Relaxed structures: P-3m1 ZrSe2(0001) on I-42d CuGaS2(101)

8 cells of ZrSe2(0001) on 3 of CuGaS2(101), with [1-100] along [11-1]; the film is strained by −2.0% and −4.5% in the plane and +3.3% along its normal. The learned potential PET-MAD placed the film on the substrate, for up to three pairs of terminations. DFT then relaxed up to 6 Å on each side of the interface, with the rest of the substrate held and the rest of the film rigid, and the same atoms of each slab alone.

The interface (30 Cu, 30 Ga, 60 S, 64 Se and 32 Zr atoms), relaxed in r2SCAN+rVV10:
216
Lattice="-2.6528 5.8653 0 -13.2638 -5.8653 0 0 0 60.48" pbc="T T F"
S -14.59 -0.834 6.563
S -9.284 -0.834 6.563
S -3.979 -0.834 6.563
S -11.998 -3.13 7.551
S -9.345 2.735 7.551
S -4.04 2.735 7.551
Ga -13.644 0.771 7.689
Ga -8.339 0.771 7.689
Ga -3.034 0.771 7.689
Ga -10.619 -1.472 8.243
Ga -5.313 -1.472 8.243
Ga -2.661 4.394 8.243
S -11.863 0.371 8.972
S -6.557 0.371 8.972
S -1.252 0.371 8.972
Cu -13.165 -3.69 9.432
Cu -10.512 2.175 9.432
Cu -5.207 2.175 9.432
S -14.603 -1.992 10.073
S -9.297 -1.992 10.073
S -6.644 3.873 10.073
Cu -13.297 -0.219 10.654
Cu -7.991 -0.219 10.654
Cu -2.686 -0.22 10.654
S -11.937 -4.296 11.266
S -9.284 1.569 11.266
S -3.979 1.569 11.266
Ga -10.611 -2.533 11.855
Ga -7.958 3.332 11.855
Ga -2.653 3.332 11.855
S -11.94 -0.767 12.447
S -6.634 -0.767 12.447
S -3.982 5.098 12.447
Ga -13.264 -4.866 13.038
Ga -10.611 0.999 13.038
Ga -5.306 0.999 13.038
S -9.285 -3.099 13.632
S -6.632 2.767 13.632
S -1.326 2.767 13.632
Cu -13.264 -1.333 14.221
Cu -7.958 -1.333 14.221
Cu -5.306 4.532 14.221
S -14.588 0.433 14.813
S -9.282 0.433 14.813
S -3.977 0.433 14.813
Cu -10.611 -3.666 15.404
Cu -7.958 2.199 15.404
Cu -2.653 2.199 15.404
S -11.937 -1.901 15.994
S -6.632 -1.901 15.994
S -3.979 3.964 15.994
Ga -10.611 -0.134 16.587
Ga -5.306 -0.134 16.587
Ga -2.653 5.732 16.587
S -11.94 1.633 17.179
S -6.634 1.633 17.179
S -1.329 1.633 17.179
Ga -13.264 -2.466 17.77
Ga -7.958 -2.466 17.77
Ga -5.306 3.399 17.77
S -14.59 -0.699 18.364
S -9.285 -0.699 18.364
S -3.979 -0.699 18.364
Cu -13.264 1.066 18.953
Cu -7.958 1.066 18.953
Cu -2.653 1.066 18.953
S -11.935 -3.033 19.544
S -9.282 2.832 19.544
S -3.977 2.832 19.544
Cu -10.611 -1.267 20.136
Cu -5.306 -1.267 20.136
Cu -2.653 4.599 20.136
S -11.937 0.499 20.725
S -6.632 0.499 20.725
S -1.326 0.499 20.725
Ga -13.264 -3.599 21.319
Ga -10.611 2.266 21.319
Ga -5.306 2.266 21.319
S -14.593 -1.833 21.91
S -9.287 -1.833 21.91
S -6.634 4.032 21.91
Ga -13.264 -0.067 22.502
Ga -7.958 -0.067 22.502
Ga -2.653 -0.067 22.502
S -11.937 -4.165 23.096
S -9.285 1.701 23.096
S -3.979 1.701 23.096
Cu -10.611 -2.4 23.685
Cu -7.958 3.466 23.685
Cu -2.653 3.466 23.685
S -11.933 -0.642 24.275
S -6.62 -0.634 24.276
S -3.967 5.237 24.283
Cu -13.263 -4.723 24.884
Cu -10.613 1.122 24.858
Cu -5.293 1.124 24.875
S -9.264 -2.953 25.415
S -6.604 2.915 25.412
S -1.335 2.913 25.458
Ga -13.25 -1.223 26.062
Ga -7.945 -1.214 26.058
Ga -5.285 4.652 26.07
S -14.525 0.587 26.611
S -9.241 0.582 26.59
S -3.934 0.582 26.619
Ga -10.507 -3.52 27.245
Ga -7.879 2.347 27.218
Ga -2.578 2.326 27.303
S -6.592 -1.759 27.846
S -11.893 -1.762 27.856
S -3.974 4.093 27.895
Cu -10.866 0.232 28.024
Cu -5.593 0.247 28.011
Cu -0.246 0.198 28.003
S -9.418 -4.128 29.068
S -1.49 1.64 29.096
S -6.863 1.704 29.065
Cu -13.191 -2.739 29.341
Cu -7.649 -2.908 29.418
Cu -5.463 3.355 29.368
Se -9.733 -1.091 31.737
Se -9.401 2.594 31.672
Se -6.017 4.053 31.689
Se -13.006 -2.539 31.771
Se -6.372 0.377 31.781
Se -3.087 1.877 31.798
Se -2.726 5.532 31.773
Se -12.722 1.093 31.879
Zr -5.499 -1.564 33.339
Zr -8.493 0.623 33.332
Zr -8.844 -3.021 33.398
Zr -11.812 -0.808 33.447
Zr -2.187 -0.074 33.378
Zr -5.176 2.097 33.413
Zr -1.879 3.579 33.409
Zr -12.143 -4.493 33.454
Se -10.914 -2.75 35.047
Se -7.595 -1.287 34.97
Se -4.296 0.144 34.989
Se -10.545 0.925 35.003
Se -0.995 1.639 35.029
Se -7.302 2.378 34.967
Se -3.982 3.853 35.014
Se -13.92 -0.583 35.053
Se -13.018 -2.494 38.05
Se -9.702 -1.027 38.05
Se -6.386 0.439 38.05
Se -12.686 1.172 38.05
Se -3.07 1.905 38.05
Se -9.37 2.638 38.05
Se -6.054 4.105 38.05
Se -2.739 5.571 38.05
Zr -12.132 -4.436 39.676
Zr -8.816 -2.97 39.676
Zr -5.5 -1.503 39.676
Zr -11.8 -0.77 39.676
Zr -2.184 -0.037 39.676
Zr -8.485 0.696 39.676
Zr -5.169 2.163 39.676
Zr -1.853 3.629 39.676
Se -10.919 -2.711 41.302
Se -7.603 -1.245 41.302
Se -13.903 -0.512 41.302
Se -4.287 0.221 41.302
Se -10.587 0.954 41.302
Se -0.971 1.688 41.302
Se -7.271 2.421 41.302
Se -3.955 3.887 41.302
Se -13.018 -2.494 44.447
Se -9.702 -1.027 44.447
Se -6.386 0.439 44.447
Se -12.686 1.172 44.447
Se -3.07 1.905 44.447
Se -9.37 2.638 44.447
Se -6.054 4.105 44.447
Se -2.739 5.571 44.447
Zr -12.132 -4.436 46.073
Zr -8.816 -2.97 46.073
Zr -5.5 -1.503 46.073
Zr -11.8 -0.77 46.073
Zr -2.184 -0.037 46.073
Zr -8.485 0.696 46.073
Zr -5.169 2.163 46.073
Zr -1.853 3.629 46.073
Se -10.919 -2.711 47.698
Se -7.603 -1.245 47.698
Se -13.903 -0.512 47.698
Se -4.287 0.221 47.698
Se -10.587 0.954 47.698
Se -0.971 1.688 47.698
Se -7.271 2.421 47.698
Se -3.955 3.887 47.698
Se -13.027 -2.448 50.719
Se -9.711 -0.982 50.719
Se -6.395 0.484 50.719
Se -12.695 1.217 50.719
Se -3.079 1.951 50.719
Se -9.379 2.684 50.719
Se -6.063 4.15 50.719
Se -2.748 5.616 50.719
Zr -12.143 -4.4 52.336
Zr -8.828 -2.934 52.336
Zr -5.512 -1.468 52.336
Zr -11.812 -0.735 52.336
Zr -2.196 -0.001 52.336
Zr -8.496 0.732 52.336
Zr -5.18 2.198 52.336
Zr -1.864 3.664 52.336
Se -10.927 -2.665 53.956
Se -7.611 -1.198 53.956
Se -13.912 -0.465 53.956
Se -4.295 0.268 53.956
Se -10.596 1.001 53.956
Se -0.979 1.734 53.956
Se -7.28 2.468 53.956
Se -3.964 3.934 53.956

The strained slab of P-3m1 ZrSe2(0001) alone (64 Se and 32 Zr atoms), relaxed in r2SCAN+rVV10:
96
Lattice="-2.6528 5.8653 0 -13.2638 -5.8653 0 0 0 35.84" pbc="T T F"
Se -13.03 -2.526 6.846
Se -9.715 -1.059 6.85
Se -6.401 0.407 6.85
Se -12.698 1.138 6.848
Se -3.084 1.871 6.849
Se -9.383 2.605 6.85
Se -6.068 4.072 6.85
Se -2.754 5.538 6.846
Zr -12.15 -4.473 8.466
Zr -8.832 -3.007 8.47
Zr -5.518 -1.538 8.469
Zr -11.816 -0.807 8.471
Zr -2.2 -0.074 8.474
Zr -8.503 0.66 8.473
Zr -5.187 2.126 8.471
Zr -1.869 3.592 8.465
Se -10.93 -2.741 10.085
Se -7.614 -1.275 10.088
Se -13.915 -0.542 10.083
Se -4.299 0.192 10.088
Se -10.599 0.926 10.088
Se -0.98 1.66 10.084
Se -7.282 2.393 10.087
Se -3.964 3.857 10.086
Se -13.03 -2.479 13.089
Se -9.714 -1.012 13.089
Se -6.398 0.454 13.089
Se -12.698 1.187 13.089
Se -3.082 1.92 13.089
Se -9.383 2.653 13.089
Se -6.066 4.12 13.089
Se -2.751 5.586 13.089
Zr -12.144 -4.421 14.714
Zr -8.828 -2.954 14.714
Zr -5.512 -1.488 14.714
Zr -11.813 -0.755 14.714
Zr -2.196 -0.022 14.714
Zr -8.497 0.711 14.714
Zr -5.181 2.178 14.714
Zr -1.865 3.644 14.714
Se -10.931 -2.696 16.34
Se -7.615 -1.23 16.34
Se -13.915 -0.497 16.34
Se -4.299 0.236 16.34
Se -10.6 0.969 16.34
Se -0.983 1.703 16.34
Se -7.284 2.436 16.34
Se -3.968 3.902 16.34
Se -13.03 -2.479 19.485
Se -9.714 -1.012 19.485
Se -6.398 0.454 19.485
Se -12.698 1.187 19.485
Se -3.082 1.92 19.485
Se -9.383 2.653 19.485
Se -6.066 4.12 19.485
Se -2.751 5.586 19.485
Zr -12.144 -4.421 21.111
Zr -8.828 -2.954 21.111
Zr -5.512 -1.488 21.111
Zr -11.813 -0.755 21.111
Zr -2.196 -0.022 21.111
Zr -8.497 0.711 21.111
Zr -5.181 2.178 21.111
Zr -1.865 3.644 21.111
Se -10.931 -2.696 22.737
Se -7.615 -1.23 22.737
Se -13.915 -0.497 22.737
Se -4.299 0.236 22.737
Se -10.6 0.969 22.737
Se -0.983 1.703 22.737
Se -7.284 2.436 22.737
Se -3.968 3.902 22.737
Se -13.039 -2.433 25.757
Se -9.723 -0.967 25.757
Se -6.407 0.499 25.757
Se -12.707 1.232 25.757
Se -3.091 1.966 25.757
Se -9.392 2.699 25.757
Se -6.076 4.165 25.757
Se -2.76 5.631 25.757
Zr -12.156 -4.385 27.374
Zr -8.84 -2.919 27.374
Zr -5.524 -1.453 27.374
Zr -11.824 -0.719 27.374
Zr -2.208 0.014 27.374
Zr -8.508 0.747 27.374
Zr -5.192 2.213 27.374
Zr -1.876 3.679 27.374
Se -10.939 -2.65 28.994
Se -7.623 -1.183 28.994
Se -13.924 -0.45 28.994
Se -4.307 0.283 28.994
Se -10.608 1.016 28.994
Se -0.991 1.749 28.994
Se -7.292 2.483 28.994
Se -3.976 3.949 28.994

The interface (30 Cu, 30 Ga, 60 S, 64 Se and 32 Zr atoms), relaxed in r2SCAN+rVV10:
216
Lattice="-2.6528 5.8653 0 -13.2638 -5.8653 0 0 0 61.44" pbc="T T F"
S -12.258 1.563 6.817
S -6.952 1.563 6.817
S -1.647 1.563 6.817
Cu -13.337 -5.598 7.371
Cu -10.684 0.267 7.371
Cu -5.378 0.267 7.371
Cu -13.569 -3.011 8.023
Cu -8.263 -3.011 8.023
Cu -5.611 2.854 8.023
S -14.495 -0.915 8.323
S -9.19 -0.915 8.323
S -3.884 -0.915 8.323
Ga -13.179 0.956 8.774
Ga -7.873 0.956 8.774
Ga -2.568 0.956 8.774
S -11.903 -3.18 9.48
S -9.251 2.685 9.48
S -3.945 2.685 9.48
Ga -10.619 -1.379 10.069
Ga -5.313 -1.379 10.069
Ga -2.66 4.486 10.069
S -11.946 0.38 10.653
S -6.64 0.38 10.653
S -1.335 0.38 10.653
Cu -13.263 -3.727 11.231
Cu -10.61 2.138 11.231
Cu -5.305 2.138 11.231
S -14.588 -1.967 11.83
S -9.282 -1.967 11.83
S -6.629 3.899 11.83
Cu -13.264 -0.2 12.421
Cu -7.958 -0.2 12.421
Cu -2.653 -0.2 12.421
S -11.937 -4.301 13.011
S -9.285 1.565 13.011
S -3.979 1.565 13.011
Ga -10.611 -2.533 13.604
Ga -7.958 3.332 13.604
Ga -2.653 3.332 13.604
S -11.94 -0.767 14.196
S -6.634 -0.767 14.196
S -3.982 5.098 14.196
Ga -13.264 -4.866 14.787
Ga -10.611 0.999 14.787
Ga -5.306 0.999 14.787
S -9.285 -3.099 15.381
S -6.632 2.767 15.381
S -1.326 2.767 15.381
Cu -13.264 -1.333 15.97
Cu -7.958 -1.333 15.97
Cu -5.306 4.532 15.97
S -14.588 0.433 16.562
S -9.282 0.433 16.562
S -3.977 0.433 16.562
Cu -10.611 -3.666 17.153
Cu -7.958 2.199 17.153
Cu -2.653 2.199 17.153
S -11.937 -1.901 17.743
S -6.632 -1.901 17.743
S -3.979 3.964 17.743
Ga -10.611 -0.134 18.336
Ga -5.306 -0.134 18.336
Ga -2.653 5.732 18.336
S -11.94 1.633 18.928
S -6.634 1.633 18.928
S -1.329 1.633 18.928
Ga -13.264 -2.466 19.519
Ga -7.958 -2.466 19.519
Ga -5.306 3.399 19.519
S -14.59 -0.699 20.113
S -9.285 -0.699 20.113
S -3.979 -0.699 20.113
Cu -13.264 1.066 20.702
Cu -7.958 1.066 20.702
Cu -2.653 1.066 20.702
S -11.935 -3.033 21.294
S -9.282 2.832 21.294
S -3.977 2.832 21.294
Cu -10.611 -1.267 21.885
Cu -5.306 -1.267 21.885
Cu -2.653 4.599 21.885
S -11.937 0.499 22.475
S -6.632 0.499 22.475
S -1.326 0.499 22.475
Ga -13.264 -3.599 23.068
Ga -10.611 2.266 23.068
Ga -5.306 2.266 23.068
S -14.593 -1.833 23.66
S -9.287 -1.833 23.66
S -6.634 4.032 23.66
Ga -7.948 -0.071 24.25
Ga -13.252 -0.071 24.252
Ga -2.639 -0.073 24.253
S -11.927 -4.17 24.845
S -9.277 1.691 24.844
S -3.966 1.692 24.843
Cu -10.604 -2.393 25.462
Cu -7.957 3.469 25.455
Cu -2.645 3.468 25.46
S -11.936 -0.617 26.03
S -6.632 -0.62 26.024
S -3.973 5.245 26.03
Cu -13.17 -4.787 26.68
Cu -10.516 1.078 26.683
Cu -5.208 1.069 26.676
S -6.532 2.883 27.135
S -14.492 -2.973 27.154
S -9.182 -2.971 27.153
Ga -13.251 -1.12 27.859
Ga -7.944 -1.114 27.858
Ga -2.638 -1.137 27.853
Ga -8.292 2.496 28.44
Ga -2.993 2.473 28.449
Ga -10.944 -3.376 28.457
S -4.019 0.517 28.548
S -14.634 0.536 28.557
S -9.322 0.542 28.56
S -11.865 -1.706 29.506
S -6.561 -1.709 29.505
S -3.959 4.096 29.527
Se -6.657 0.397 32.441
Se -12.952 1.124 32.447
Se -6.318 4.06 32.441
Se -13.297 -2.544 32.49
Se -9.962 -1.076 32.457
Se -3.321 1.867 32.455
Se -9.64 2.579 32.474
Se -2.997 5.548 32.484
Zr -11.182 -2.8 34.079
Zr -7.863 -1.337 34.078
Zr -14.167 -0.601 34.092
Zr -4.552 0.136 34.053
Zr -10.847 0.858 34.084
Zr -1.234 1.601 34.119
Zr -7.536 2.334 34.074
Zr -4.22 3.805 34.075
Se -12.385 -4.519 35.717
Se -9.079 -3.059 35.698
Se -5.759 -1.584 35.689
Se -12.059 -0.858 35.706
Se -2.466 -0.13 35.702
Se -8.741 0.606 35.7
Se -5.43 2.072 35.687
Se -2.131 3.551 35.715
Se -13.277 -2.59 38.744
Se -9.961 -1.124 38.744
Se -6.645 0.343 38.744
Se -12.945 1.076 38.744
Se -3.329 1.809 38.744
Se -9.629 2.542 38.744
Se -6.313 4.008 38.744
Se -2.998 5.475 38.744
Zr -11.178 -2.847 40.37
Zr -7.863 -1.381 40.37
Zr -14.163 -0.648 40.37
Zr -4.546 0.085 40.37
Zr -10.847 0.818 40.37
Zr -1.231 1.552 40.37
Zr -7.531 2.285 40.37
Zr -4.215 3.751 40.37
Se -12.392 -4.572 41.995
Se -9.075 -3.106 41.995
Se -5.76 -1.639 41.995
Se -12.06 -0.906 41.995
Se -2.444 -0.173 41.995
Se -8.744 0.56 41.995
Se -5.428 2.027 41.995
Se -2.112 3.493 41.995
Se -13.277 -2.59 45.141
Se -9.961 -1.124 45.141
Se -6.645 0.343 45.141
Se -12.945 1.076 45.141
Se -3.329 1.809 45.141
Se -9.629 2.542 45.141
Se -6.313 4.008 45.141
Se -2.998 5.475 45.141
Zr -11.178 -2.847 46.766
Zr -7.863 -1.381 46.766
Zr -14.163 -0.648 46.766
Zr -4.546 0.085 46.766
Zr -10.847 0.818 46.766
Zr -1.231 1.552 46.766
Zr -7.531 2.285 46.766
Zr -4.215 3.751 46.766
Se -12.392 -4.572 48.392
Se -9.075 -3.106 48.392
Se -5.76 -1.639 48.392
Se -12.06 -0.906 48.392
Se -2.444 -0.173 48.392
Se -8.744 0.56 48.392
Se -5.428 2.027 48.392
Se -2.112 3.493 48.392
Se -13.268 -2.635 51.412
Se -9.952 -1.169 51.412
Se -6.636 0.297 51.412
Se -12.936 1.03 51.412
Se -3.32 1.764 51.412
Se -9.62 2.497 51.412
Se -6.304 3.963 51.412
Se -2.989 5.429 51.412
Zr -11.167 -2.883 53.029
Zr -7.851 -1.417 53.029
Zr -14.151 -0.683 53.029
Zr -4.535 0.05 53.029
Zr -10.835 0.783 53.029
Zr -1.219 1.516 53.029
Zr -7.519 2.249 53.029
Zr -4.204 3.716 53.029
Se -12.383 -4.619 54.65
Se -9.067 -3.152 54.65
Se -5.752 -1.686 54.65
Se -12.052 -0.953 54.65
Se -2.436 -0.22 54.65
Se -8.736 0.513 54.65
Se -5.42 1.98 54.65
Se -2.104 3.446 54.65
